Relaxed surfaces of As2Se2S (R-3m)

Miller indices refer to the conventional cell with roughly a = 3.7 Å, c = 26.6 Å. A slab's termination, or an adsorbate's site, needn't be the most stable one. Unless it was free, the lattice is the bulk crystal's, which may come from another functional.

A (0001) slab (4 As, 2 S and 4 Se atoms), relaxed in r2SCAN+rVV10:
10
Lattice="3.718 0 0 -1.859 3.2198 0 0 0 29.3675" pbc="T T F"
Se 0 0 6.943
As 1.859 1.073 8.412
S 0 2.147 10.051
As 0 0 11.682
Se 1.859 1.073 13.159
Se 0 2.147 16.209
As 0 0 17.685
S 1.859 1.073 19.316
As 0 2.147 20.956
Se 0 0 22.424
